Relaxed crystal structures

Er2AsBr2 (P-3m1), relaxed in r2SCAN+rVV10:
{"group": "P-3m1", "cell": {"a": 3.992, "c": 9.757}, "sites": [["Er", "2d", "1/3", "2/3", 0.1584], ["As", "1a", 0, 0, 0], ["Br", "2d", "1/3", "2/3", 0.6609]]}

Tm3P2 (P-3m1), relaxed in r2SCAN+rVV10:
{"group": "P-3m1", "cell": {"a": 3.885, "c": 9.199}, "sites": [["Tm", "1a", 0, 0, 0], ["Tm", "2d", "1/3", "2/3", 0.3366], ["P", "2d", "1/3", "2/3", 0.8241]]}

Tm (P63/mmc), no spin, relaxed in r2SCAN+rVV10:
{"group": "P6_3/mmc", "cell": {"a": 3.542, "c": 5.473}, "sites": [["Tm", "2c", "1/3", "2/3", 0.25]]}

Er2AsCl2 (P-3m1), relaxed in r2SCAN+rVV10:
{"group": "P-3m1", "cell": {"a": 3.934, "c": 9.189}, "sites": [["Er", "2d", "1/3", "2/3", 0.1709], ["As", "1a", 0, 0, 0], ["Cl", "2d", "1/3", "2/3", 0.6571]]}

Er2AsCl2 (P-3m1), relaxed in r2SCAN+D4:
{"group": "P-3m1", "cell": {"a": 3.943, "c": 9.294}, "sites": [["Er", "2d", "1/3", "2/3", 0.1689], ["As", "1a", 0, 0, 0], ["Cl", "2d", "1/3", "2/3", 0.6609]]}

Er2AsBr2 (P-3m1), relaxed in r2SCAN+D4:
{"group": "P-3m1", "cell": {"a": 4.002, "c": 9.87}, "sites": [["Er", "2d", "1/3", "2/3", 0.1566], ["As", "1a", 0, 0, 0], ["Br", "2d", "1/3", "2/3", 0.6647]]}

La4P2I3 (P-3m1), relaxed in r2SCAN+rVV10:
{"group": "P-3m1", "cell": {"a": 4.308, "c": 18.628}, "sites": [["La", "2c", 0, 0, 0.2943], ["La", "2d", "1/3", "2/3", 0.1269], ["P", "2d", "1/3", "2/3", 0.7921], ["I", "1a", 0, 0, 0], ["I", "2d", "1/3", "2/3", 0.4092]]}

Nd2N (R-3m), relaxed in r2SCAN+rVV10:
{"group": "R-3m", "cell": {"a": 3.643, "c": 18.882}, "sites": [["Nd", "6c", 0, 0, 0.2605], ["N", "3a", 0, 0, 0]]}
